Relaxed structures from a DFT study of La on Cu's site at the extrinsic stacking fault on (111) in Cu (Fm-3m)

They can include metastable forms and reference structures, such as a clean host or a free molecule. Learned potentials proposed many of the starting structures, and made any amorphous part.

A guest at one site (Cu155La), relaxed in r2SCAN:
156
Lattice="7.5852 -4.3793 0 0 8.7586 0 0 0 26.8477" pbc="T T T"
Cu 5.057 -2.92 2.041
Cu 1.264 -0.73 2.037
Cu 3.793 -0.73 2.037
Cu 6.321 -0.73 2.039
Cu 0 1.459 2.037
Cu 2.528 1.46 2.039
Cu 5.057 1.459 2.037
Cu 1.265 3.649 2.037
Cu 3.792 3.649 2.037
Cu 6.321 3.65 2.039
Cu 0 5.839 2.041
Cu 2.528 5.839 2.039
Cu 6.324 -3.648 4.09
Cu 2.528 -1.46 4.089
Cu 5.054 -1.458 4.09
Cu 1.264 0.73 4.087
Cu 3.793 0.73 4.087
Cu 6.318 0.732 4.09
Cu 0 2.92 4.089
Cu 2.528 2.92 4.087
Cu 5.057 2.92 4.089
Cu 1.264 5.106 4.09
Cu 3.793 5.106 4.09
Cu 0.003 7.3 4.09
Cu 6.313 -2.182 6.14
Cu 0.006 0.003 6.142
Cu 2.528 -0.001 6.136
Cu 5.051 0.003 6.142
Cu 7.575 0.003 6.14
Cu 1.264 2.19 6.136
Cu 3.793 2.19 6.136
Cu 6.329 2.197 6.14
Cu 2.528 4.373 6.142
Cu 5.067 4.383 6.14
Cu 1.266 6.558 6.14
Cu 3.79 6.558 6.14
Cu 5.057 -2.92 8.209
Cu 7.561 -2.899 8.17
Cu 3.787 -0.761 8.17
Cu 6.307 -0.722 8.213
Cu 2.528 1.46 8.19
Cu 5.081 1.48 8.17
Cu 1.234 3.66 8.17
Cu 3.823 3.66 8.17
Cu 6.335 3.658 8.213
Cu 0 5.839 8.209
Cu 2.528 5.822 8.213
Cu 1.27 7.997 8.17
Cu 1.168 0.674 10.136
Cu 3.889 0.674 10.136
Cu 2.528 3.031 10.136
Cu 5.081 -1.477 10.283
Cu 2.528 -1.431 10.29
Cu 6.348 0.718 10.283
Cu 0.025 2.905 10.29
Cu 5.032 2.905 10.29
Cu 7.561 2.902 10.283
Cu 1.261 5.139 10.283
Cu 3.796 5.139 10.283
Cu 6.294 5.097 10.283
Cu 5.057 -2.92 12.387
Cu 7.43 -2.92 12.387
Cu 3.87 -0.865 12.387
Cu 6.321 -0.73 12.387
La 2.528 1.46 12.387
Cu 5.212 1.46 12.387
Cu 6.321 3.649 12.387
Cu 1.186 3.784 12.387
Cu 3.87 3.784 12.387
Cu 0 5.839 12.387
Cu 2.528 5.839 12.387
Cu 1.186 7.894 12.387
Cu 6.294 -2.177 14.49
Cu 0.025 0.014 14.483
Cu 5.032 0.014 14.483
Cu 7.561 0.018 14.49
Cu 6.348 2.202 14.49
Cu 2.528 4.35 14.483
Cu 5.081 4.397 14.49
Cu 1.261 6.539 14.49
Cu 3.796 6.539 14.49
Cu 2.528 -0.111 14.637
Cu 1.168 2.245 14.637
Cu 3.889 2.245 14.637
Cu 5.057 -2.92 16.564
Cu 7.561 -2.94 16.603
Cu 3.823 -0.741 16.603
Cu 6.335 -0.738 16.56
Cu 5.081 1.439 16.603
Cu 2.528 1.46 16.583
Cu 6.307 3.641 16.56
Cu 1.27 3.681 16.603
Cu 3.787 3.681 16.603
Cu 0 5.839 16.564
Cu 2.528 5.856 16.56
Cu 1.234 8.018 16.603
Cu 2.528 -1.453 18.631
Cu 5.067 -1.463 18.633
Cu 1.264 0.73 18.637
Cu 3.793 0.73 18.637
Cu 6.329 0.723 18.633
Cu 0.006 2.916 18.631
Cu 2.528 2.92 18.637
Cu 5.051 2.916 18.631
Cu 7.575 2.916 18.633
Cu 1.266 5.12 18.633
Cu 3.79 5.12 18.633
Cu 6.313 5.102 18.633
Cu 3.793 -2.186 20.683
Cu 6.324 -2.192 20.683
Cu 0 0 20.684
Cu 2.528 0 20.686
Cu 5.057 0 20.684
Cu 1.264 2.19 20.686
Cu 3.793 2.19 20.686
Cu 6.318 2.188 20.683
Cu 0.003 4.378 20.683
Cu 2.528 4.38 20.684
Cu 5.054 4.378 20.683
Cu 1.264 6.572 20.683
Cu 5.057 -2.92 22.732
Cu 1.265 -0.73 22.736
Cu 3.792 -0.73 22.736
Cu 6.321 -0.73 22.734
Cu 0 1.46 22.736
Cu 2.528 1.46 22.734
Cu 5.057 1.46 22.736
Cu 1.264 3.649 22.736
Cu 3.793 3.649 22.736
Cu 6.321 3.649 22.734
Cu 0 5.839 22.732
Cu 2.528 5.839 22.734
Cu 6.32 -3.649 24.784
Cu 2.528 -1.46 24.787
Cu 5.057 -1.46 24.784
Cu 1.264 0.73 24.785
Cu 3.793 0.73 24.785
Cu 6.322 0.73 24.784
Cu 0 2.92 24.787
Cu 2.528 2.919 24.785
Cu 5.057 2.92 24.787
Cu 1.264 5.11 24.784
Cu 3.793 5.11 24.784
Cu 0 7.298 24.784
Cu 3.793 -2.19 26.836
Cu 6.32 -2.19 26.836
Cu 0 0 26.834
Cu 2.528 0 26.836
Cu 5.057 0 26.834
Cu 1.264 2.19 26.836
Cu 3.793 2.19 26.836
Cu 6.322 2.189 26.836
Cu 0 4.38 26.836
Cu 2.528 4.379 26.834
Cu 5.057 4.38 26.836
Cu 1.264 6.569 26.836

A guest at one site (Cu155La), relaxed in r2SCAN:
156
Lattice="7.5852 -4.3793 0 0 8.7586 0 0 0 26.8477" pbc="T T T"
Cu 5.054 -2.918 2.027
Cu 7.582 -2.918 2.017
Cu 3.785 -0.726 2.019
Cu 6.318 -0.728 2.027
Cu 2.532 1.462 2.017
Cu 5.06 1.462 2.027
Cu 1.264 3.641 2.019
Cu 3.795 3.651 2.027
Cu 6.328 3.654 2.019
Cu 0 5.836 2.027
Cu 2.528 5.836 2.027
Cu 1.264 8.025 2.017
Cu 6.318 -3.644 4.07
Cu 7.579 -1.46 4.07
Cu 5.035 -1.447 4.067
Cu 1.264 0.73 4.052
Cu 3.796 0.735 4.07
Cu 6.321 0.73 4.093
Cu 2.535 2.92 4.07
Cu 5.078 2.932 4.067
Cu 1.264 5.084 4.067
Cu 3.793 5.109 4.093
Cu 0.003 7.293 4.07
Cu 2.525 7.293 4.07
Cu 6.27 -2.16 6.083
Cu 2.533 -0.002 6.095
Cu 1.264 2.194 6.095
Cu 3.844 2.219 6.083
Cu 7.581 4.377 6.095
Cu 1.264 6.51 6.083
Cu 5.042 0.012 6.156
Cu 7.582 -0.019 6.156
Cu 6.339 2.196 6.156
Cu 2.532 4.36 6.156
Cu 5.072 4.392 6.156
Cu 3.774 6.576 6.156
Cu 7.497 -2.869 8.047
Cu 2.616 1.511 8.047
Cu 1.264 7.927 8.047
Cu 5.027 -2.894 8.211
Cu 3.753 -0.707 8.243
Cu 6.284 -0.717 8.211
Cu 5.086 1.485 8.211
Cu 1.264 3.603 8.243
Cu 3.829 3.662 8.211
Cu 6.361 3.673 8.243
Cu 0.007 5.801 8.211
Cu 2.521 5.801 8.211
Cu 5.017 -1.437 10.32
Cu 7.467 -1.346 10.322
La 1.264 0.73 10.316
Cu 6.321 0.73 10.318
Cu 3.951 0.775 10.322
Cu 7.546 2.76 10.322
Cu 5.096 2.942 10.32
Cu 2.647 3.034 10.322
Cu 1.264 5.064 10.32
Cu 3.793 5.109 10.318
Cu 6.163 5.155 10.322
Cu 2.568 7.139 10.322
Cu 5.026 -2.894 12.427
Cu 3.752 -0.707 12.397
Cu 6.283 -0.716 12.427
Cu 5.088 1.485 12.427
Cu 1.264 3.603 12.397
Cu 3.83 3.663 12.427
Cu 6.361 3.673 12.397
Cu 0.007 5.8 12.427
Cu 2.522 5.8 12.427
Cu 7.496 -2.868 12.584
Cu 2.618 1.511 12.584
Cu 1.264 7.926 12.584
Cu 2.532 -0.002 14.54
Cu 5.045 0.012 14.488
Cu 7.581 -0.016 14.488
Cu 1.264 2.194 14.54
Cu 6.337 2.194 14.488
Cu 2.533 4.364 14.488
Cu 5.068 4.391 14.488
Cu 7.582 4.377 14.54
Cu 3.777 6.573 14.488
Cu 6.273 -2.162 14.558
Cu 3.841 2.218 14.558
Cu 1.264 6.513 14.558
Cu 7.581 -2.917 16.579
Cu 3.798 -0.733 16.566
Cu 6.323 -0.72 16.575
Cu 2.532 1.462 16.579
Cu 5.064 1.453 16.575
Cu 7.575 1.457 16.575
Cu 6.315 3.646 16.566
Cu 1.264 3.656 16.566
Cu 3.79 3.659 16.575
Cu 2.538 5.836 16.575
Cu 5.049 5.832 16.575
Cu 1.264 8.024 16.579
Cu 2.53 -1.459 18.623
Cu 5.059 -1.461 18.616
Cu 1.264 0.73 18.622
Cu 3.793 0.728 18.623
Cu 6.321 0.73 18.628
Cu 0.001 2.92 18.623
Cu 2.527 2.92 18.623
Cu 5.054 2.918 18.616
Cu 7.584 2.92 18.623
Cu 1.264 5.112 18.616
Cu 3.793 5.109 18.628
Cu 6.321 5.108 18.623
Cu 3.794 -2.189 20.672
Cu 6.321 -2.189 20.672
Cu 0.001 0 20.673
Cu 2.528 0 20.673
Cu 5.057 -0.001 20.672
Cu 1.264 2.189 20.673
Cu 3.793 2.19 20.672
Cu 6.32 2.19 20.672
Cu 0.001 4.38 20.672
Cu 2.527 4.38 20.672
Cu 5.057 4.378 20.672
Cu 1.264 6.569 20.672
Cu 7.584 -2.919 22.721
Cu 3.792 -0.73 22.72
Cu 6.321 -0.729 22.722
Cu 2.529 1.46 22.721
Cu 5.057 1.459 22.722
Cu 7.584 1.46 22.722
Cu 1.264 3.649 22.72
Cu 6.321 3.65 22.72
Cu 3.792 3.65 22.722
Cu 2.529 5.839 22.722
Cu 5.056 5.838 22.722
Cu 1.264 8.028 22.721
Cu 6.321 -3.65 24.771
Cu 2.529 -1.46 24.771
Cu 5.056 -1.459 24.769
Cu 1.264 0.73 24.767
Cu 3.793 0.73 24.771
Cu 6.321 0.73 24.775
Cu 0 2.92 24.771
Cu 2.528 2.92 24.771
Cu 5.058 2.92 24.769
Cu 1.264 5.108 24.769
Cu 3.793 5.109 24.775
Cu 0 7.299 24.771
Cu 3.792 -2.189 26.823
Cu 6.319 -2.188 26.819
Cu 0.001 0 26.816
Cu 2.528 0 26.816
Cu 5.056 0 26.823
Cu 1.264 2.189 26.816
Cu 3.795 2.191 26.819
Cu 6.321 2.19 26.823
Cu 0 4.379 26.823
Cu 2.528 4.379 26.823
Cu 5.057 4.379 26.823
Cu 1.264 6.567 26.819

A guest at one site (Cu155La), relaxed in r2SCAN:
156
Lattice="7.5852 -4.3793 0 0 8.7586 0 0 0 26.8477" pbc="T T T"
Cu 5.057 -2.92 2.025
Cu 7.583 -2.914 2.009
Cu 3.789 -0.735 2.009
Cu 6.3 -0.718 2.004
Cu 2.528 1.46 1.992
Cu 5.059 1.465 2.009
Cu 1.258 3.649 2.009
Cu 3.799 3.649 2.009
Cu 6.342 3.661 2.004
Cu 0 5.839 2.025
Cu 2.528 5.815 2.004
Cu 1.268 8.024 2.009
Cu 7.537 -1.432 4.025
Cu 1.261 0.728 4.037
Cu 3.796 0.728 4.037
Cu 2.528 2.924 4.037
Cu 5.105 2.947 4.025
Cu 2.528 7.243 4.025
Cu 6.333 -3.638 4.088
Cu 5.042 -1.455 4.088
Cu 6.309 0.741 4.088
Cu 1.261 5.094 4.088
Cu 3.796 5.094 4.088
Cu 0.015 7.303 4.088
Cu 2.528 -0.096 5.997
Cu 1.181 2.238 5.997
Cu 3.876 2.238 5.997
Cu 6.296 -2.171 6.148
Cu 7.557 0.013 6.148
Cu 6.346 2.208 6.148
Cu 5.085 4.392 6.148
Cu 1.268 6.538 6.148
Cu 3.789 6.538 6.148
Cu 0.027 0.015 6.169
Cu 5.03 0.015 6.169
Cu 2.528 4.348 6.169
Cu 5.057 -2.92 8.247
Cu 7.429 -2.914 8.249
Cu 3.866 -0.868 8.249
Cu 5.213 1.466 8.249
Cu 1.181 3.782 8.249
Cu 3.876 3.782 8.249
Cu 0 5.839 8.247
Cu 1.191 7.89 8.249
Cu 6.316 -0.727 8.252
La 2.528 1.46 8.272
Cu 6.326 3.652 8.252
Cu 2.528 5.834 8.252
Cu 2.528 -1.433 10.35
Cu 0.023 2.906 10.35
Cu 5.033 2.906 10.35
Cu 5.079 -1.477 10.356
Cu 6.347 0.72 10.356
Cu 7.563 2.902 10.356
Cu 1.26 5.137 10.356
Cu 3.797 5.137 10.356
Cu 6.295 5.099 10.356
Cu 1.166 0.673 10.51
Cu 3.891 0.673 10.51
Cu 2.528 3.033 10.51
Cu 5.057 -2.92 12.428
Cu 6.305 -0.721 12.424
Cu 6.337 3.659 12.424
Cu 0 5.839 12.428
Cu 2.528 5.821 12.424
Cu 7.559 -2.898 12.47
Cu 3.787 -0.763 12.47
Cu 2.528 1.46 12.45
Cu 5.083 1.481 12.47
Cu 1.233 3.661 12.47
Cu 3.824 3.661 12.47
Cu 1.27 7.995 12.47
Cu 6.312 -2.182 14.503
Cu 0.006 0.004 14.501
Cu 2.528 0 14.507
Cu 5.051 0.004 14.501
Cu 7.574 0.004 14.503
Cu 1.264 2.19 14.507
Cu 3.793 2.19 14.507
Cu 6.33 2.197 14.503
Cu 2.528 4.372 14.501
Cu 5.068 4.383 14.503
Cu 1.267 6.558 14.503
Cu 3.79 6.558 14.503
Cu 5.057 -2.92 16.561
Cu 7.584 -2.919 16.558
Cu 3.792 -0.731 16.558
Cu 6.319 -0.729 16.555
Cu 2.528 1.46 16.559
Cu 5.058 1.461 16.558
Cu 1.263 3.65 16.558
Cu 3.794 3.65 16.558
Cu 6.323 3.651 16.555
Cu 0 5.839 16.561
Cu 2.528 5.837 16.555
Cu 1.264 8.027 16.558
Cu 6.321 -3.65 18.607
Cu 5.057 -1.46 18.607
Cu 7.584 -1.459 18.607
Cu 1.264 0.73 18.607
Cu 3.793 0.73 18.607
Cu 6.321 0.73 18.607
Cu 2.528 2.92 18.607
Cu 5.058 2.92 18.607
Cu 1.264 5.109 18.607
Cu 3.792 5.109 18.607
Cu 0 7.299 18.607
Cu 2.528 7.297 18.607
Cu 3.793 -2.19 20.658
Cu 6.321 -2.19 20.658
Cu 0 0 20.656
Cu 2.528 -0.001 20.655
Cu 5.057 0 20.656
Cu 1.263 2.19 20.655
Cu 3.794 2.19 20.655
Cu 6.321 2.189 20.658
Cu 0 4.38 20.658
Cu 2.528 4.379 20.656
Cu 5.056 4.38 20.658
Cu 1.263 6.569 20.658
Cu 5.057 -2.92 22.71
Cu 1.264 -0.73 22.707
Cu 3.793 -0.73 22.707
Cu 6.32 -0.729 22.706
Cu 0 1.46 22.707
Cu 2.528 1.46 22.701
Cu 5.057 1.46 22.707
Cu 1.264 3.65 22.707
Cu 3.793 3.65 22.707
Cu 6.322 3.65 22.706
Cu 0 5.839 22.71
Cu 2.528 5.838 22.706
Cu 6.322 -3.65 24.759
Cu 5.056 -1.459 24.759
Cu 7.584 -1.459 24.755
Cu 1.266 0.731 24.752
Cu 3.791 0.731 24.752
Cu 6.32 0.73 24.759
Cu 2.528 2.918 24.752
Cu 5.058 2.92 24.755
Cu 1.265 5.109 24.759
Cu 3.792 5.109 24.759
Cu 0 7.3 24.759
Cu 2.528 7.297 24.755
Cu 6.319 -2.188 26.81
Cu 0.007 0.004 26.804
Cu 2.528 -0.003 26.802
Cu 5.05 0.004 26.804
Cu 7.582 0.001 26.81
Cu 1.262 2.191 26.802
Cu 3.795 2.191 26.802
Cu 6.323 2.192 26.81
Cu 2.528 4.371 26.804
Cu 5.059 4.38 26.81
Cu 1.265 6.566 26.81
Cu 3.792 6.566 26.81

A guest at one site (Cu155La), relaxed in r2SCAN:
156
Lattice="7.5852 -4.3793 0 0 8.7586 0 0 0 26.8477" pbc="T T T"
Cu 5.057 -2.92 2.059
Cu 7.428 -2.92 2.06
Cu 3.871 -0.866 2.06
Cu 6.321 -0.73 2.059
La 2.528 1.46 2.058
Cu 5.214 1.46 2.06
Cu 6.321 3.649 2.059
Cu 1.186 3.786 2.06
Cu 3.871 3.786 2.06
Cu 0 5.839 2.059
Cu 2.528 5.839 2.059
Cu 1.186 7.893 2.06
Cu 2.528 -1.43 4.144
Cu 0.026 2.904 4.144
Cu 5.031 2.904 4.144
Cu 5.085 -1.473 4.163
Cu 6.346 0.712 4.163
Cu 7.557 2.906 4.163
Cu 1.267 5.14 4.163
Cu 3.79 5.14 4.163
Cu 6.296 5.092 4.163
Cu 1.178 0.68 4.32
Cu 3.879 0.68 4.32
Cu 2.528 3.019 4.32
Cu 3.797 -2.174 6.223
Cu 6.333 -2.201 6.223
Cu 6.309 2.178 6.223
Cu 0.016 4.375 6.223
Cu 5.041 4.375 6.223
Cu 1.26 6.585 6.223
Cu 2.528 -0.004 6.275
Cu 5.107 -0.029 6.288
Cu 1.26 2.192 6.275
Cu 3.796 2.192 6.275
Cu 2.528 4.437 6.288
Cu 7.535 4.35 6.288
Cu 5.057 -2.92 8.285
Cu 7.582 -2.925 8.301
Cu 3.799 -0.73 8.301
Cu 6.342 -0.742 8.307
Cu 2.528 1.46 8.317
Cu 5.06 1.454 8.301
Cu 6.3 3.637 8.307
Cu 1.268 3.655 8.301
Cu 3.789 3.655 8.301
Cu 0 5.839 8.285
Cu 2.528 5.863 8.307
Cu 1.258 8.029 8.301
Cu 2.528 -1.452 10.359
Cu 5.059 -1.46 10.352
Cu 1.262 0.728 10.359
Cu 3.795 0.728 10.359
Cu 6.323 0.728 10.352
Cu 0.007 2.915 10.359
Cu 2.528 2.923 10.359
Cu 5.05 2.915 10.359
Cu 7.583 2.919 10.352
Cu 1.265 5.111 10.352
Cu 3.792 5.111 10.352
Cu 6.319 5.107 10.352
Cu 5.057 -2.92 12.406
Cu 7.584 -2.921 12.41
Cu 3.795 -0.73 12.41
Cu 6.323 -0.731 12.408
Cu 2.528 1.46 12.408
Cu 5.058 1.458 12.41
Cu 6.319 3.648 12.408
Cu 1.265 3.651 12.41
Cu 3.792 3.651 12.41
Cu 0 5.839 12.406
Cu 2.528 5.842 12.408
Cu 1.262 8.028 12.41
Cu 3.794 -2.19 14.462
Cu 6.32 -2.19 14.462
Cu 2.528 -0.001 14.46
Cu 5.058 -0.001 14.461
Cu 1.263 2.19 14.46
Cu 3.794 2.19 14.46
Cu 6.322 2.189 14.462
Cu 0 4.38 14.462
Cu 2.528 4.381 14.461
Cu 5.057 4.38 14.462
Cu 7.584 4.379 14.461
Cu 1.263 6.569 14.462
Cu 5.057 -2.92 16.52
Cu 1.264 -0.73 16.516
Cu 3.793 -0.73 16.516
Cu 6.32 -0.73 16.515
Cu -0.001 1.46 16.516
Cu 2.528 1.46 16.51
Cu 5.057 1.46 16.516
Cu 1.264 3.65 16.516
Cu 3.793 3.65 16.516
Cu 6.322 3.65 16.515
Cu 0 5.839 16.52
Cu 2.528 5.838 16.515
Cu 6.322 -3.65 18.567
Cu 5.057 -1.459 18.567
Cu 7.584 -1.459 18.562
Cu 1.266 0.731 18.559
Cu 3.791 0.731 18.559
Cu 6.32 0.73 18.567
Cu 2.528 2.918 18.559
Cu 5.058 2.92 18.562
Cu 1.265 5.109 18.567
Cu 3.792 5.109 18.567
Cu 0 7.3 18.567
Cu 2.528 7.297 18.562
Cu 6.319 -2.188 20.617
Cu 0.007 0.004 20.611
Cu 2.528 -0.003 20.608
Cu 5.049 0.004 20.611
Cu 7.582 0.001 20.617
Cu 1.262 2.191 20.608
Cu 3.795 2.191 20.608
Cu 6.323 2.192 20.617
Cu 2.528 4.371 20.611
Cu 5.059 4.38 20.617
Cu 1.265 6.566 20.617
Cu 3.792 6.566 20.617
Cu 2.528 1.46 22.645
Cu 5.057 -2.92 22.679
Cu 7.583 -2.914 22.663
Cu 3.789 -0.735 22.663
Cu 6.299 -0.717 22.657
Cu 5.059 1.466 22.663
Cu 1.258 3.649 22.663
Cu 3.799 3.649 22.663
Cu 6.343 3.662 22.657
Cu 0 5.839 22.679
Cu 2.528 5.814 22.657
Cu 1.268 8.023 22.663
Cu 6.333 -3.638 24.743
Cu 5.041 -1.455 24.743
Cu 7.535 -1.431 24.677
Cu 1.26 0.728 24.69
Cu 3.796 0.728 24.69
Cu 6.309 0.741 24.743
Cu 2.528 2.924 24.69
Cu 5.107 2.949 24.677
Cu 1.26 5.093 24.743
Cu 3.797 5.093 24.743
Cu 2.528 7.241 24.677
Cu 0.016 7.303 24.743
Cu 2.528 -0.1 26.645
Cu 1.177 2.24 26.645
Cu 3.879 2.24 26.645
Cu 6.296 -2.172 26.803
Cu 0.026 0.015 26.822
Cu 5.03 0.015 26.822
Cu 7.557 0.013 26.803
Cu 6.346 2.207 26.803
Cu 2.528 4.349 26.822
Cu 5.085 4.392 26.803
Cu 1.267 6.538 26.803
Cu 3.79 6.538 26.803

A guest at one site (Cu155La), relaxed in r2SCAN:
156
Lattice="7.5852 -4.3793 0 0 8.7586 0 0 0 26.8477" pbc="T T T"
Cu 5.083 -2.935 2.079
Cu 3.818 -0.748 2.098
Cu 6.324 -0.699 2.098
Cu 2.502 1.444 2.079
Cu 5.029 1.447 2.098
Cu 3.767 3.632 2.098
Cu 1.261 3.68 2.098
Cu 2.556 5.826 2.098
Cu 0 5.87 2.079
Cu 1.351 -0.78 2.257
Cu 0 1.56 2.257
Cu 6.234 3.599 2.257
Cu 6.317 -3.647 4.212
Cu 2.579 -1.489 4.225
Cu 5.073 -1.464 4.159
Cu 1.268 0.732 4.212
Cu 3.781 0.718 4.159
Cu 6.317 0.746 4.159
Cu 2.512 2.915 4.159
Cu 5.006 2.89 4.225
Cu 0 2.978 4.225
Cu 1.268 5.125 4.159
Cu 3.805 5.098 4.159
Cu 0 7.294 4.212
Cu 3.814 -2.202 6.244
Cu 6.325 -2.184 6.239
Cu 2.531 -0.006 6.239
Cu 5.057 0 6.222
Cu 1.26 2.195 6.239
Cu 3.771 2.177 6.244
Cu 6.314 2.19 6.239
Cu 0 4.404 6.244
Cu 2.528 4.379 6.222
Cu 5.054 4.373 6.239
Cu 1.271 6.57 6.239
Cu 0 0 6.256
Cu 5.064 -2.924 8.29
Cu 1.267 -0.731 8.292
Cu 3.795 -0.732 8.283
Cu 6.321 -0.727 8.283
Cu 0 1.463 8.292
Cu 2.521 1.456 8.29
Cu 5.054 1.459 8.283
Cu 3.79 3.648 8.283
Cu 6.318 3.648 8.292
Cu 1.264 3.652 8.283
Cu 0 5.847 8.29
Cu 2.531 5.838 8.283
Cu 6.323 -3.65 10.345
Cu 2.53 -1.461 10.343
Cu 5.057 -1.461 10.339
Cu 1.262 0.729 10.345
Cu 3.792 0.73 10.339
Cu 6.322 0.731 10.339
Cu 0 2.922 10.343
Cu 2.528 2.919 10.339
Cu 5.055 2.918 10.343
Cu 1.264 5.11 10.339
Cu 3.793 5.109 10.339
Cu 0 7.301 10.345
Cu 5.057 -2.92 12.394
Cu 1.265 -0.731 12.394
Cu 3.794 -0.729 12.393
Cu 6.32 -0.729 12.393
Cu 0 1.461 12.394
Cu 2.528 1.46 12.394
Cu 5.057 1.458 12.393
Cu 1.265 3.65 12.393
Cu 6.32 3.649 12.394
Cu 3.791 3.65 12.393
Cu 0 5.839 12.394
Cu 2.528 5.838 12.393
Cu 3.792 -2.189 14.445
Cu 6.321 -2.189 14.447
Cu 0 0 14.442
Cu 2.529 0 14.447
Cu 5.057 0 14.45
Cu 1.264 2.191 14.447
Cu 3.793 2.19 14.445
Cu 6.32 2.189 14.447
Cu 0 4.379 14.445
Cu 2.528 4.379 14.45
Cu 5.056 4.379 14.447
Cu 1.265 6.568 14.447
Cu 5.055 -2.919 16.499
Cu 1.263 -0.729 16.496
Cu 3.792 -0.73 16.503
Cu 6.322 -0.73 16.503
Cu 0 1.458 16.496
Cu 2.53 1.461 16.499
Cu 5.057 1.46 16.503
Cu 1.264 3.649 16.503
Cu 3.793 3.649 16.503
Cu 6.322 3.65 16.496
Cu 0 5.837 16.499
Cu 2.529 5.84 16.503
Cu 6.318 -3.648 18.544
Cu 2.521 -1.456 18.546
Cu 1.267 0.731 18.544
Cu 0 2.911 18.546
Cu 5.064 2.924 18.546
Cu 0 7.296 18.544
Cu 5.054 -1.459 18.553
Cu 3.795 0.732 18.553
Cu 6.321 0.727 18.553
Cu 2.531 2.92 18.553
Cu 1.264 5.106 18.553
Cu 3.79 5.111 18.553
Cu 3.771 -2.177 20.593
Cu 6.315 -2.19 20.599
Cu 0 0 20.581
Cu 2.531 0.006 20.599
Cu 5.057 0 20.615
Cu 1.271 2.189 20.599
Cu 3.814 2.202 20.593
Cu 6.325 2.184 20.599
Cu 0 4.355 20.593
Cu 2.528 4.379 20.615
Cu 5.054 4.385 20.599
Cu 1.26 6.564 20.599
Cu 5.007 -2.891 22.612
Cu 1.268 -0.732 22.625
Cu 0 1.464 22.625
Cu 2.579 1.489 22.612
Cu 6.317 3.647 22.625
Cu 0 5.781 22.612
Cu 3.781 -0.718 22.678
Cu 6.317 -0.746 22.678
Cu 5.073 1.464 22.678
Cu 1.268 3.633 22.678
Cu 3.804 3.661 22.678
Cu 2.513 5.844 22.678
Cu 6.235 -3.6 24.581
Cu 1.351 0.78 24.581
Cu 0 7.199 24.581
Cu 5.029 -1.447 24.739
Cu 3.818 0.748 24.739
Cu 6.324 0.699 24.739
Cu 2.556 2.933 24.739
Cu 1.261 5.078 24.739
Cu 3.767 5.127 24.739
Cu 2.502 -1.444 24.758
Cu 0 2.889 24.758
Cu 5.083 2.935 24.758
Cu 3.793 -2.19 26.842
Cu 6.242 -2.054 26.842
La 0 0 26.843
Cu 2.685 0 26.842
Cu 5.057 0 26.842
Cu 6.242 2.054 26.842
Cu 3.793 2.19 26.842
Cu 1.343 2.326 26.842
Cu 0 4.379 26.842
Cu 2.528 4.379 26.842
Cu 4.9 4.379 26.842
Cu 1.343 6.433 26.842
